Relaxed surfaces of MgNi2O3 (Immm)

Miller indices refer to the conventional cell with roughly a = 3.0 Å, b = 4.2 Å, c = 8.8 Å. A slab's termination, or an adsorbate's site, needn't be the most stable one. Unless it was free, the lattice is the bulk crystal's, which may come from another functional.

A (010) slab with O2H added as an adsorbate (1 H, 16 Mg, 32 Ni and 50 O atoms, net moment 1 μB), relaxed in r2SCAN+U with the first 24 atoms held:
99
Lattice="5.9398 0 0 0 17.7084 0 0 0 20.6061" pbc="T T F"
O 1.482 1.478 5.9
O 4.452 1.476 5.9
Ni 2.966 2.954 5.938
Ni 5.939 2.955 5.939
O 1.481 4.429 5.928
O 4.451 4.429 5.928
Ni 2.969 5.905 5.942
Ni 5.937 5.905 5.941
O 1.482 7.38 5.899
O 4.452 7.38 5.897
O 1.483 10.33 5.9
O 4.453 10.331 5.9
Ni 2.966 11.805 5.937
Ni 5.935 11.806 5.937
O 1.486 13.283 5.927
O 4.455 13.284 5.928
Ni 2.966 14.758 5.941
Ni 5.936 14.759 5.94
O 1.483 16.235 5.898
O 4.452 16.234 5.9
Mg 2.966 0.001 5.966
Mg 5.936 0.003 5.967
Mg 2.97 8.853 5.968
Mg 5.939 8.855 5.967
Ni 1.482 1.484 8.006
Ni 4.452 1.483 7.996
O 2.965 2.952 8.005
O 5.939 2.952 8.005
Mg 1.482 4.424 8.008
Mg 4.452 4.423 8.008
O 2.967 5.897 8.009
O 5.937 5.897 8.009
Ni 1.483 7.365 7.992
Ni 4.453 7.365 7.992
O 2.968 8.852 8.021
O 5.937 8.852 8.021
Ni 1.483 10.336 7.996
Ni 4.453 10.337 7.996
O 2.968 11.806 8.005
O 5.938 11.806 8.005
Mg 1.483 13.28 8.005
Mg 4.453 13.28 8.004
O 2.968 14.748 8.009
O 5.938 14.748 8.009
Ni 1.482 16.221 7.991
Ni 4.452 16.223 7.993
O 2.966 17.705 8.021
O 5.939 17.706 8.022
Mg 0.004 0.003 10.102
Mg 2.961 0.003 10.101
O 1.482 1.462 10.134
O 4.452 1.464 10.095
Ni 0.003 2.933 10.113
Ni 2.962 2.933 10.113
O 1.483 4.428 10.087
O 4.452 4.428 10.08
Ni 2.967 5.907 10.113
Ni 5.938 5.906 10.113
O 1.483 7.381 10.098
O 4.453 7.381 10.098
Mg 2.968 8.848 10.099
Mg 5.937 8.848 10.099
O 1.483 10.322 10.102
O 4.453 10.322 10.102
Ni 2.968 11.791 10.108
Ni 5.938 11.791 10.108
O 1.483 13.276 10.086
O 4.453 13.275 10.085
Ni 2.968 14.763 10.11
Ni 5.937 14.763 10.11
O 1.482 16.228 10.095
O 4.453 16.229 10.094
Mg 1.483 4.417 12.144
Mg 4.453 4.419 12.129
Mg 1.483 13.271 12.136
Mg 4.453 13.27 12.136
Ni 4.453 1.466 12.155
O 2.977 2.949 12.183
O 5.928 2.949 12.18
O 2.968 5.897 12.211
O 5.938 5.897 12.212
Ni 1.483 7.368 12.164
Ni 4.453 7.368 12.164
O 2.968 8.849 12.181
O 5.937 8.849 12.181
Ni 1.483 10.32 12.168
Ni 4.453 10.32 12.168
O 2.968 11.8 12.208
O 5.937 11.8 12.208
O 2.972 14.75 12.207
O 5.933 14.749 12.207
Ni 1.482 16.224 12.159
Ni 4.452 16.22 12.16
O 2.989 17.675 12.167
O 5.915 17.674 12.169
Ni 1.484 1.48 12.313
O 1.471 1.406 14.246
O 1.465 2.65 14.817
H 1.431 2.443 15.764

A (010) slab with O2H added as an adsorbate (1 H, 16 Mg, 32 Ni and 50 O atoms, net moment 1 μB), relaxed in r2SCAN+U with the first 24 atoms held:
99
Lattice="5.9398 0 0 0 17.7084 0 0 0 20.6061" pbc="T T F"
O 1.482 1.478 5.9
O 4.452 1.476 5.9
Ni 2.966 2.954 5.938
Ni 5.939 2.955 5.939
O 1.481 4.429 5.928
O 4.451 4.429 5.928
Ni 2.969 5.905 5.942
Ni 5.937 5.905 5.941
O 1.482 7.38 5.899
O 4.452 7.38 5.897
O 1.483 10.33 5.9
O 4.453 10.331 5.9
Ni 2.966 11.805 5.937
Ni 5.935 11.806 5.937
O 1.486 13.283 5.927
O 4.455 13.284 5.928
Ni 2.966 14.758 5.941
Ni 5.936 14.759 5.94
O 1.483 16.235 5.898
O 4.452 16.234 5.9
Mg 2.966 0.001 5.966
Mg 5.936 0.003 5.967
Mg 2.97 8.853 5.968
Mg 5.939 8.855 5.967
O 2.967 -0.001 8.02
O 5.937 -0.001 8.02
Ni 1.482 1.483 7.996
Ni 4.452 1.483 7.995
O 2.967 2.953 8.006
O 5.937 2.953 8.006
Mg 1.482 4.426 8.006
Mg 4.452 4.425 8.006
O 2.967 5.895 8.009
O 5.937 5.895 8.009
Ni 1.482 7.367 7.992
Ni 4.453 7.368 7.993
O 2.966 8.852 8.022
O 5.939 8.852 8.022
Ni 1.483 10.338 8.006
Ni 4.453 10.338 7.998
O 0 11.805 8.006
O 2.967 11.805 8.005
Mg 1.483 13.277 8.006
Mg 4.453 13.276 8.007
O 2.968 14.751 8.009
O 5.938 14.751 8.008
Ni 1.483 16.22 7.991
Ni 4.452 16.22 7.991
O 1.482 1.468 10.102
O 4.452 1.468 10.102
Ni 2.967 2.937 10.108
Ni 5.937 2.937 10.108
O 1.482 4.422 10.086
O 4.452 4.421 10.085
Ni 2.968 5.909 10.11
Ni 5.936 5.909 10.11
O 1.482 7.374 10.094
O 4.453 7.374 10.092
Mg 0.003 8.858 10.105
Mg 2.963 8.858 10.102
O 1.483 10.321 10.137
O 4.454 10.32 10.1
Ni 0.003 11.785 10.117
Ni 2.964 11.787 10.113
O 1.482 13.283 10.082
O 4.454 13.282 10.08
Ni 2.968 14.762 10.11
Ni 5.937 14.762 10.11
O 1.483 16.236 10.097
O 4.452 16.236 10.097
Mg 2.967 17.703 10.098
Mg 5.937 17.703 10.098
Mg 1.482 4.417 12.135
Mg 4.451 4.416 12.136
Mg 1.482 13.272 12.13
Mg 4.453 13.276 12.131
Ni 1.482 1.467 12.167
Ni 4.452 1.466 12.167
O 2.967 2.945 12.208
O 5.936 2.945 12.208
O 2.97 5.895 12.208
O 5.932 5.893 12.207
Ni 1.48 7.37 12.156
Ni 4.451 7.367 12.158
O 2.983 8.82 12.163
O 5.914 8.817 12.169
Ni 4.453 10.325 12.167
O 2.976 11.808 12.183
O 5.93 11.806 12.194
O 2.967 14.753 12.209
O 5.938 14.753 12.208
Ni 1.483 16.223 12.163
Ni 4.453 16.224 12.163
O 2.968 17.703 12.18
O 5.937 17.703 12.18
Ni 1.498 10.323 12.313
O 1.436 10.328 14.267
O 2.667 10.283 14.843
H 2.458 10.284 15.793

A (010) slab with O2H added as an adsorbate (1 H, 16 Mg, 32 Ni and 50 O atoms, net moment 1 μB), relaxed in r2SCAN+U with the first 24 atoms held:
99
Lattice="5.9398 0 0 0 17.7084 0 0 0 20.6061" pbc="T T F"
O 1.482 1.478 5.9
O 4.452 1.476 5.9
Ni 2.966 2.954 5.938
Ni 5.939 2.955 5.939
O 1.481 4.429 5.928
O 4.451 4.429 5.928
Ni 2.969 5.905 5.942
Ni 5.937 5.905 5.941
O 1.482 7.38 5.899
O 4.452 7.38 5.897
O 1.483 10.33 5.9
O 4.453 10.331 5.9
Ni 2.966 11.805 5.937
Ni 5.935 11.806 5.937
O 1.486 13.283 5.927
O 4.455 13.284 5.928
Ni 2.966 14.758 5.941
Ni 5.936 14.759 5.94
O 1.483 16.235 5.898
O 4.452 16.234 5.9
Mg 2.966 0.001 5.966
Mg 5.936 0.003 5.967
Mg 2.97 8.853 5.968
Mg 5.939 8.855 5.967
Ni 1.481 1.482 7.997
Ni 4.451 1.482 7.996
O 2.966 2.951 8.005
O 5.936 2.95 8.005
Mg 1.482 4.425 8.007
Mg 4.451 4.425 8.007
O 2.967 5.893 8.009
O 5.936 5.893 8.008
Ni 1.481 7.366 7.994
Ni 4.452 7.367 7.995
O 2.966 8.851 8.022
O 5.937 8.851 8.023
Ni 1.481 10.336 8.009
Ni 4.452 10.336 8
O 2.966 11.805 8.004
O 5.938 11.805 8.004
Mg 1.482 13.276 8.006
Mg 4.452 13.275 8.008
O 2.967 14.75 8.009
O 5.937 14.75 8.008
Ni 1.482 16.218 7.991
Ni 4.451 16.218 7.991
O 2.966 17.705 8.021
O 5.936 17.705 8.021
O 1.481 1.464 10.103
O 4.451 1.464 10.103
Ni 2.966 2.934 10.109
Ni 5.936 2.934 10.109
O 1.481 4.417 10.086
O 4.451 4.416 10.085
Ni 2.967 5.907 10.112
Ni 5.935 5.907 10.112
O 1.481 7.372 10.095
O 4.453 7.372 10.093
Mg 0.001 8.855 10.108
Mg 2.961 8.855 10.102
O 1.481 10.318 10.136
O 4.453 10.319 10.101
Ni 0.002 11.782 10.117
Ni 2.962 11.784 10.113
O 1.482 13.282 10.082
O 4.453 13.281 10.08
Ni 2.966 14.759 10.113
Ni 5.936 14.759 10.112
O 1.481 16.232 10.095
O 4.451 16.232 10.095
Mg 2.966 17.701 10.098
Mg 5.936 17.701 10.098
Mg 1.481 4.414 12.137
Mg 4.451 4.413 12.137
Mg 1.481 13.265 12.13
Mg 4.451 13.27 12.131
Ni 1.481 1.461 12.169
Ni 4.451 1.461 12.169
O 2.966 2.939 12.209
O 5.936 2.939 12.209
O 2.969 5.891 12.208
O 5.932 5.89 12.207
Ni 1.479 7.369 12.161
Ni 4.449 7.365 12.162
O 2.983 8.82 12.161
O 5.913 8.818 12.176
Ni 4.45 10.32 12.17
O 2.974 11.804 12.183
O 5.931 11.803 12.192
O 2.966 14.748 12.21
O 5.937 14.749 12.21
Ni 1.481 16.217 12.16
Ni 4.451 16.218 12.161
O 2.966 17.696 12.18
O 5.936 17.696 12.18
Ni 1.496 10.32 12.319
O 1.456 10.273 14.27
O 2.702 10.239 14.82
H 2.512 10.181 15.771

A (010) slab with O2H added as an adsorbate (1 H, 16 Mg, 32 Ni and 50 O atoms, net moment 1 μB), relaxed in r2SCAN+U with the first 24 atoms held:
99
Lattice="5.9398 0 0 0 17.7084 0 0 0 20.6061" pbc="T T F"
O 1.482 1.478 5.9
O 4.452 1.476 5.9
Ni 2.966 2.954 5.938
Ni 5.939 2.955 5.939
O 1.481 4.429 5.928
O 4.451 4.429 5.928
Ni 2.969 5.905 5.942
Ni 5.937 5.905 5.941
O 1.482 7.38 5.899
O 4.452 7.38 5.897
O 1.483 10.33 5.9
O 4.453 10.331 5.9
Ni 2.966 11.805 5.937
Ni 5.935 11.806 5.937
O 1.486 13.283 5.927
O 4.455 13.284 5.928
Ni 2.966 14.758 5.941
Ni 5.936 14.759 5.94
O 1.483 16.235 5.898
O 4.452 16.234 5.9
Mg 2.966 0.001 5.966
Mg 5.936 0.003 5.967
Mg 2.97 8.853 5.968
Mg 5.939 8.855 5.967
Ni 1.482 1.485 7.995
Ni 4.452 1.485 7.995
O 2.967 2.953 8.003
O 5.937 2.953 8.003
Mg 1.482 4.426 8.006
Mg 4.452 4.426 8.006
O 2.967 5.895 8.007
O 5.938 5.896 8.007
Ni 1.483 7.365 7.993
Ni 4.452 7.366 7.993
O 2.968 8.856 8.022
O 5.937 8.856 8.022
Ni 1.482 10.337 8.004
Ni 4.453 10.337 7.998
O 2.967 11.807 8.012
O 5.938 11.808 8.008
Mg 1.483 13.278 8.007
Mg 4.452 13.278 8.008
O 2.967 14.749 8.009
O 5.938 14.747 8.012
Ni 1.483 16.222 7.991
Ni 4.452 16.222 7.991
O 2.967 17.706 8.019
O 5.937 17.706 8.019
Mg 2.967 0.001 10.096
Mg 5.937 0.001 10.097
O 1.483 1.468 10.098
O 4.452 1.468 10.098
Ni 2.968 2.939 10.108
Ni 5.937 2.939 10.108
O 1.483 4.42 10.083
O 4.453 4.421 10.084
Ni 2.968 5.906 10.111
Ni 5.938 5.907 10.112
O 1.483 7.376 10.092
O 4.453 7.374 10.085
Mg 0.002 8.846 10.097
Mg 2.964 8.847 10.105
O 1.488 10.328 10.127
O 4.444 10.332 10.109
Ni 0 11.79 10.118
Ni 2.963 11.782 10.112
O 1.494 13.273 10.094
O 4.44 13.274 10.09
Ni 2.968 14.769 10.112
Ni 5.937 14.769 10.108
O 1.481 16.235 10.093
O 4.453 16.235 10.094
Mg 1.483 4.418 12.141
Mg 4.453 4.418 12.141
Mg 1.461 13.308 12.136
Mg 4.474 13.311 12.137
O 2.967 -0.002 12.174
O 5.937 -0.002 12.175
Ni 1.482 1.473 12.167
Ni 4.453 1.474 12.167
O 2.968 2.943 12.202
O 5.937 2.943 12.202
O 0.001 5.887 12.202
O 2.966 5.887 12.202
Ni 1.487 7.361 12.164
Ni 4.452 7.356 12.16
O 2.993 8.831 12.16
O 5.92 8.816 12.157
Ni 4.485 10.289 12.165
O 5.925 11.82 12.186
O 2.966 14.761 12.204
O 5.938 14.77 12.199
Ni 1.484 16.241 12.164
Ni 4.45 16.241 12.164
Ni 1.451 10.277 12.262
O 2.996 11.844 12.326
H 2.831 11.589 13.66
O 1.561 10.366 14.319
O 2.503 11.235 14.65

A (010) slab (16 Mg, 32 Ni and 48 O atoms), relaxed in r2SCAN+U with the first 24 atoms held:
96
Lattice="5.9398 0 0 0 17.7084 0 0 0 20.6061" pbc="T T F"
O 1.482 1.478 5.9
O 4.452 1.476 5.9
Ni 2.966 2.954 5.938
Ni 5.939 2.955 5.939
O 1.481 4.429 5.928
O 4.451 4.429 5.928
Ni 2.969 5.905 5.942
Ni 5.937 5.905 5.941
O 1.482 7.38 5.899
O 4.452 7.38 5.897
O 1.483 10.33 5.9
O 4.453 10.331 5.9
Ni 2.966 11.805 5.937
Ni 5.935 11.806 5.937
O 1.486 13.283 5.927
O 4.455 13.284 5.928
Ni 2.966 14.758 5.941
Ni 5.936 14.759 5.94
O 1.483 16.235 5.898
O 4.452 16.234 5.9
Mg 2.966 0.001 5.966
Mg 5.936 0.003 5.967
Mg 2.97 8.853 5.968
Mg 5.939 8.855 5.967
O 2.967 -0.002 8.021
O 5.937 -0.002 8.021
Ni 1.482 1.484 7.997
Ni 4.452 1.483 7.996
O 2.967 2.953 8.005
O 5.937 2.953 8.006
Mg 1.482 4.426 8.007
Mg 4.452 4.425 8.007
O 2.967 5.896 8.01
O 5.937 5.896 8.01
Ni 1.483 7.366 7.993
Ni 4.452 7.366 7.993
O 2.968 8.852 8.021
O 5.937 8.852 8.021
Ni 1.483 10.337 7.996
Ni 4.453 10.337 7.997
O 2.968 11.807 8.005
O 5.938 11.807 8.005
Mg 1.483 13.28 8.006
Mg 4.453 13.28 8.007
O 5.938 14.75 8.01
O 2.967 14.75 8.009
Ni 1.482 16.221 7.992
Ni 4.452 16.221 7.992
O 1.482 1.468 10.101
O 4.452 1.468 10.101
Ni 2.967 2.938 10.11
Ni 5.937 2.938 10.11
O 1.482 4.423 10.087
O 4.452 4.423 10.086
Ni 2.967 5.909 10.114
Ni 5.937 5.909 10.115
O 1.482 7.379 10.097
O 4.453 7.379 10.097
Mg 2.967 8.85 10.101
Mg 5.938 8.85 10.1
O 1.483 10.322 10.101
O 4.452 10.323 10.101
Ni 2.967 11.791 10.109
Ni 5.938 11.792 10.11
O 1.484 13.277 10.086
O 4.452 13.277 10.086
Ni 2.968 14.763 10.114
Ni 5.937 14.763 10.114
O 1.482 16.234 10.097
O 4.453 16.234 10.097
Mg 2.967 17.704 10.1
Mg 5.937 17.704 10.1
Mg 1.482 4.419 12.141
Mg 4.452 4.419 12.141
Mg 1.482 13.274 12.139
Mg 4.452 13.273 12.141
Ni 1.482 1.467 12.169
Ni 4.452 1.467 12.169
O 2.967 2.945 12.206
O 5.937 2.945 12.206
O 2.967 5.895 12.208
O 5.937 5.896 12.209
Ni 1.483 7.369 12.166
Ni 4.452 7.371 12.166
O 2.969 8.845 12.179
O 5.937 8.848 12.179
Ni 1.482 10.322 12.169
Ni 4.453 10.322 12.168
O 2.968 11.8 12.208
O 5.938 11.798 12.204
O 5.937 14.748 12.208
O 2.967 14.752 12.208
Ni 1.483 16.224 12.165
Ni 4.452 16.224 12.165
O 2.967 17.701 12.179
O 5.937 17.7 12.179

A (010) slab (8 Mg, 16 Ni and 24 O atoms), relaxed in r2SCAN:
48
Lattice="2.9644 0 0 0 17.6325 0 0 0 20.5888" pbc="T T F"
Mg 0 0.002 7.217
O 1.482 1.473 7.158
Ni 0 2.944 7.188
O 1.482 4.41 7.183
Ni 0 5.878 7.193
O 1.482 7.346 7.154
Mg 0 8.818 7.217
O 1.482 10.289 7.158
Ni 0 11.76 7.188
O 1.482 13.227 7.183
Ni 0 14.695 7.193
O 1.482 16.162 7.154
Ni 1.482 1.475 9.242
O 0 2.932 9.248
Mg 1.482 4.405 9.248
Ni 1.482 7.335 9.236
Ni 1.482 10.291 9.242
O 0 11.748 9.248
Mg 1.482 13.222 9.248
Ni 1.482 16.151 9.236
O 0 5.876 9.257
O 0 8.813 9.27
O 0 14.693 9.257
O 0 17.63 9.27
O 1.482 1.467 11.34
Ni 0 2.924 11.346
O 1.482 4.402 11.319
O 1.482 7.339 11.332
Mg 0 8.809 11.341
O 1.482 10.283 11.34
Ni 0 11.74 11.346
O 1.482 13.218 11.319
O 1.482 16.155 11.332
Mg 0 17.626 11.341
Ni 0 5.88 11.352
Ni 0 14.696 11.352
Ni 1.482 1.455 13.401
O 0 2.926 13.431
Mg 1.482 4.397 13.372
O 0 5.869 13.435
Ni 1.482 7.337 13.395
O 0 8.805 13.406
Ni 1.482 10.271 13.401
O 0 11.742 13.431
Mg 1.482 13.213 13.372
O 0 14.686 13.435
Ni 1.482 16.153 13.395
O 0 17.621 13.406

A (010) slab with OH added as an adsorbate (1 H, 16 Mg, 32 Ni and 49 O atoms, net moment 1 μB), relaxed in r2SCAN with the first 48 atoms held:
98
Lattice="5.9288 0 0 0 17.6325 0 0 0 20.5888" pbc="T T F"
O 1.482 1.473 5.908
O 4.447 1.473 5.908
Ni 0 2.944 5.938
Ni 2.964 2.944 5.938
O 1.482 4.41 5.933
O 4.447 4.41 5.933
Ni 0 5.878 5.943
Ni 2.964 5.878 5.943
O 1.482 7.346 5.904
O 4.447 7.346 5.904
O 1.482 10.289 5.908
O 4.447 10.289 5.908
Ni 0 11.76 5.938
Ni 2.964 11.76 5.938
O 1.482 13.227 5.933
O 4.447 13.227 5.933
Ni 0 14.695 5.943
Ni 2.964 14.695 5.943
O 1.482 16.162 5.904
O 4.447 16.162 5.904
Mg 0 0.002 5.967
Mg 2.964 0.002 5.967
Mg 0 8.818 5.967
Mg 2.964 8.818 5.967
Ni 1.482 1.475 7.992
Ni 4.447 1.475 7.992
O 0 2.932 7.998
O 2.964 2.932 7.998
Mg 1.482 4.405 7.998
Mg 4.447 4.405 7.998
O 0 5.876 8.007
O 2.964 5.876 8.007
Ni 1.482 7.335 7.986
Ni 4.447 7.335 7.986
O 0 8.813 8.02
O 2.964 8.813 8.02
Ni 1.482 10.291 7.992
Ni 4.447 10.291 7.992
O 0 11.748 7.998
O 2.964 11.748 7.998
Mg 1.482 13.222 7.998
Mg 4.447 13.222 7.998
O 0 14.693 8.007
O 2.964 14.693 8.007
Ni 1.482 16.151 7.986
Ni 4.447 16.151 7.986
O 0 17.63 8.02
O 2.964 17.63 8.02
Ni 0 14.698 10.041
O 1.476 16.147 10.05
O 4.453 16.147 10.05
Mg 0 0.004 10.082
Mg 2.964 -0.001 10.072
O 1.484 1.461 10.084
O 4.445 1.461 10.084
Ni 0 2.927 10.093
Ni 2.964 2.926 10.094
O 1.482 4.394 10.068
O 4.446 4.394 10.068
Ni 0 5.88 10.101
Ni 2.964 5.879 10.101
O 1.482 7.333 10.074
O 4.447 7.333 10.074
Mg 0 8.814 10.085
Mg 2.964 8.809 10.085
O 1.498 10.284 10.07
O 4.431 10.284 10.07
Ni 0 11.747 10.084
Ni 2.964 11.762 10.143
O 1.451 13.257 10.093
O 4.478 13.257 10.094
Ni 2.964 14.66 10.144
O 0 14.802 11.891
Ni 1.481 1.458 12.143
Ni 4.448 1.458 12.143
Mg 1.482 4.398 12.121
Mg 4.446 4.398 12.121
Ni 1.482 7.331 12.139
Ni 4.447 7.331 12.139
O 0 8.773 12.138
O 2.964 8.788 12.147
Ni 1.483 10.253 12.135
Ni 4.446 10.253 12.135
O 0 11.633 12.053
Ni 1.496 16.159 12.11
Ni 4.433 16.159 12.11
O 0 17.624 12.141
O 2.964 17.609 12.136
O 0 2.918 12.175
O 2.964 2.915 12.177
O 0 5.855 12.178
O 2.964 5.856 12.179
O 2.964 11.742 12.199
O 2.965 14.704 12.218
Mg 1.414 13.172 12.389
Mg 4.515 13.172 12.389
O 0 13.392 13.915
H 0 14.066 14.597

A (010) slab with OH added as an adsorbate (1 H, 16 Mg, 32 Ni and 49 O atoms, net moment 1 μB), relaxed in r2SCAN with the first 48 atoms held:
98
Lattice="5.9288 0 0 0 17.6325 0 0 0 20.5888" pbc="T T F"
O 1.482 1.473 5.908
O 4.447 1.473 5.908
Ni 0 2.944 5.938
Ni 2.964 2.944 5.938
O 1.482 4.41 5.933
O 4.447 4.41 5.933
Ni 0 5.878 5.943
Ni 2.964 5.878 5.943
O 1.482 7.346 5.904
O 4.447 7.346 5.904
O 1.482 10.289 5.908
O 4.447 10.289 5.908
Ni 0 11.76 5.938
Ni 2.964 11.76 5.938
O 1.482 13.227 5.933
O 4.447 13.227 5.933
Ni 0 14.695 5.943
Ni 2.964 14.695 5.943
O 1.482 16.162 5.904
O 4.447 16.162 5.904
Mg 0 0.002 5.967
Mg 2.964 0.002 5.967
Mg 0 8.818 5.967
Mg 2.964 8.818 5.967
Ni 1.482 1.475 7.992
Ni 4.447 1.475 7.992
O 0 2.932 7.998
O 2.964 2.932 7.998
Mg 1.482 4.405 7.998
Mg 4.447 4.405 7.998
O 0 5.876 8.007
O 2.964 5.876 8.007
Ni 1.482 7.335 7.986
Ni 4.447 7.335 7.986
O 0 8.813 8.02
O 2.964 8.813 8.02
Ni 1.482 10.291 7.992
Ni 4.447 10.291 7.992
O 0 11.748 7.998
O 2.964 11.748 7.998
Mg 1.482 13.222 7.998
Mg 4.447 13.222 7.998
O 0 14.693 8.007
O 2.964 14.693 8.007
Ni 1.482 16.151 7.986
Ni 4.447 16.151 7.986
O 0 17.63 8.02
O 2.964 17.63 8.02
O 4.447 1.458 10.073
Ni 2.965 2.928 10.089
Ni 5.924 2.927 10.088
O 1.48 4.402 10.069
O 4.445 4.406 10.061
Ni 0.001 5.876 10.103
Ni 2.961 5.877 10.103
O 1.481 7.338 10.081
O 4.446 7.338 10.081
Mg 2.964 8.806 10.09
Mg 5.928 8.806 10.09
O 1.482 10.281 10.089
O 4.446 10.281 10.089
Ni 0 11.738 10.096
Ni 2.964 11.738 10.096
O 1.482 13.218 10.07
O 4.446 13.217 10.07
Ni 0 14.693 10.102
Ni 2.964 14.693 10.101
O 1.48 16.152 10.076
O 4.45 16.153 10.081
Mg 0 17.625 10.094
Mg 2.965 17.623 10.082
O 1.481 1.454 10.193
Ni 4.432 1.454 12.137
O 2.969 2.914 12.12
O 5.915 2.908 12.119
Mg 1.478 4.376 12.141
Mg 4.442 4.398 12.118
Ni 1.481 7.328 12.145
Ni 4.445 7.331 12.145
Ni 1.481 10.265 12.15
Ni 4.446 10.265 12.15
Mg 1.481 13.21 12.123
Mg 4.447 13.207 12.123
Ni 4.443 16.143 12.143
Ni 1.488 16.159 12.141
O 2.967 17.612 12.11
Ni 1.482 1.458 12.207
O 2.961 5.861 12.182
O 5.927 5.86 12.181
O 2.963 8.801 12.153
O 5.928 8.8 12.153
O 0 11.741 12.178
O 2.963 11.74 12.178
O 2.966 14.687 12.179
O 5.927 14.691 12.182
O 0.008 17.628 12.151
O 1.508 1.512 13.998
H 0.76 0.959 14.259

A (010) slab (16 Mg, 32 Ni and 48 O atoms), relaxed in r2SCAN with the first 48 atoms held:
96
Lattice="5.9288 0 0 0 17.6325 0 0 0 20.5888" pbc="T T F"
O 1.482 1.473 5.908
O 4.447 1.473 5.908
Ni 0 2.944 5.938
Ni 2.964 2.944 5.938
O 1.482 4.41 5.933
O 4.447 4.41 5.933
Ni 0 5.878 5.943
Ni 2.964 5.878 5.943
O 1.482 7.346 5.904
O 4.447 7.346 5.904
O 1.482 10.289 5.908
O 4.447 10.289 5.908
Ni 0 11.76 5.938
Ni 2.964 11.76 5.938
O 1.482 13.227 5.933
O 4.447 13.227 5.933
Ni 0 14.695 5.943
Ni 2.964 14.695 5.943
O 1.482 16.162 5.904
O 4.447 16.162 5.904
Mg 0 0.002 5.967
Mg 2.964 0.002 5.967
Mg 0 8.818 5.967
Mg 2.964 8.818 5.967
Ni 1.482 1.475 7.992
Ni 4.447 1.475 7.992
O 0 2.932 7.998
O 2.964 2.932 7.998
Mg 1.482 4.405 7.998
Mg 4.447 4.405 7.998
O 0 5.876 8.007
O 2.964 5.876 8.007
Ni 1.482 7.335 7.986
Ni 4.447 7.335 7.986
O 0 8.813 8.02
O 2.964 8.813 8.02
Ni 1.482 10.291 7.992
Ni 4.447 10.291 7.992
O 0 11.748 7.998
O 2.964 11.748 7.998
Mg 1.482 13.222 7.998
Mg 4.447 13.222 7.998
O 0 14.693 8.007
O 2.964 14.693 8.007
Ni 1.482 16.151 7.986
Ni 4.447 16.151 7.986
O 0 17.63 8.02
O 2.964 17.63 8.02
O 1.482 1.466 10.089
O 4.447 1.465 10.089
Ni 0 2.923 10.096
Ni 2.964 2.923 10.096
O 1.482 4.401 10.069
O 4.447 4.401 10.069
Ni 0 5.879 10.102
Ni 2.964 5.879 10.102
O 1.482 7.339 10.081
O 4.447 7.339 10.081
Mg 0 8.809 10.089
Mg 2.964 8.809 10.089
O 1.482 10.282 10.089
O 4.447 10.282 10.089
Ni 0 11.74 10.096
Ni 2.964 11.74 10.096
O 1.482 13.217 10.069
O 4.447 13.217 10.069
Ni 0 14.695 10.102
Ni 2.964 14.695 10.102
O 1.482 16.155 10.081
O 4.447 16.155 10.081
Mg 0 17.625 10.089
Mg 2.964 17.625 10.089
Ni 1.482 1.453 12.149
Ni 4.447 1.453 12.149
Mg 1.482 4.395 12.121
Mg 4.447 4.395 12.121
Ni 1.482 7.335 12.143
Ni 4.447 7.336 12.143
Ni 1.482 10.269 12.149
Ni 4.447 10.269 12.149
Mg 1.482 13.211 12.121
Mg 4.446 13.211 12.121
Ni 1.482 16.152 12.143
Ni 4.446 16.152 12.143
O 0 2.924 12.179
O 2.965 2.924 12.179
O 0 5.869 12.183
O 2.965 5.869 12.183
O 0 8.804 12.153
O 2.964 8.804 12.153
O 0 11.74 12.179
O 2.964 11.74 12.179
O 0 14.685 12.183
O 2.964 14.685 12.183
O 0 17.62 12.153
O 2.964 17.62 12.153

A (010) slab (16 Mg, 32 Ni and 48 O atoms), relaxed in HSE06+D4 with the first 48 atoms held:
96
Lattice="5.9288 0 0 0 17.6325 0 0 0 20.5888" pbc="T T F"
O 1.482 1.473 5.908
O 4.447 1.473 5.908
Ni 0 2.944 5.938
Ni 2.964 2.944 5.938
O 1.482 4.41 5.933
O 4.447 4.41 5.933
Ni 0 5.878 5.943
Ni 2.964 5.878 5.943
O 1.482 7.346 5.904
O 4.447 7.346 5.904
O 1.482 10.289 5.908
O 4.447 10.289 5.908
Ni 0 11.76 5.938
Ni 2.964 11.76 5.938
O 1.482 13.227 5.933
O 4.447 13.227 5.933
Ni 0 14.695 5.943
Ni 2.964 14.695 5.943
O 1.482 16.162 5.904
O 4.447 16.162 5.904
Mg 0 0.002 5.967
Mg 2.964 0.002 5.967
Mg 0 8.818 5.967
Mg 2.964 8.818 5.967
Ni 1.482 1.475 7.992
Ni 4.447 1.475 7.992
O 0 2.932 7.998
O 2.964 2.932 7.998
Mg 1.482 4.405 7.998
Mg 4.447 4.405 7.998
O 0 5.876 8.007
O 2.964 5.876 8.007
Ni 1.482 7.335 7.986
Ni 4.447 7.335 7.986
O 0 8.813 8.02
O 2.964 8.813 8.02
Ni 1.482 10.291 7.992
Ni 4.447 10.291 7.992
O 0 11.748 7.998
O 2.964 11.748 7.998
Mg 1.482 13.222 7.998
Mg 4.447 13.222 7.998
O 0 14.693 8.007
O 2.964 14.693 8.007
Ni 1.482 16.151 7.986
Ni 4.447 16.151 7.986
O 0 17.63 8.02
O 2.964 17.63 8.02
O 1.482 1.459 10.09
O 4.447 1.459 10.09
Ni 0 2.922 10.094
Ni 2.964 2.922 10.094
O 1.482 4.401 10.068
O 4.447 4.401 10.068
Ni 0 5.882 10.099
Ni 2.964 5.882 10.099
O 1.482 7.346 10.084
O 4.447 7.346 10.084
Mg 0 8.809 10.09
Mg 2.964 8.809 10.09
O 1.482 10.275 10.09
O 4.447 10.275 10.09
Ni 0 11.738 10.094
Ni 2.964 11.738 10.094
O 1.482 13.218 10.068
O 4.447 13.218 10.068
Ni 0 14.698 10.099
Ni 2.964 14.698 10.099
O 1.482 16.162 10.084
O 4.447 16.162 10.084
Mg 0 17.625 10.09
Mg 2.964 17.625 10.09
Ni 1.482 1.456 12.143
Ni 4.447 1.456 12.143
Mg 1.482 4.396 12.117
Mg 4.447 4.396 12.117
Ni 1.482 7.336 12.139
Ni 4.447 7.336 12.139
Ni 1.482 10.273 12.143
Ni 4.447 10.273 12.143
Mg 1.482 13.213 12.117
Mg 4.447 13.213 12.117
Ni 1.482 16.152 12.139
Ni 4.447 16.152 12.139
O 0 2.928 12.185
O 2.964 2.928 12.185
O 0 5.867 12.188
O 2.964 5.867 12.188
O 0 8.805 12.157
O 2.964 8.805 12.157
O 0 11.744 12.185
O 2.964 11.744 12.185
O 0 14.683 12.188
O 2.964 14.683 12.188
O 0 17.621 12.157
O 2.964 17.621 12.157
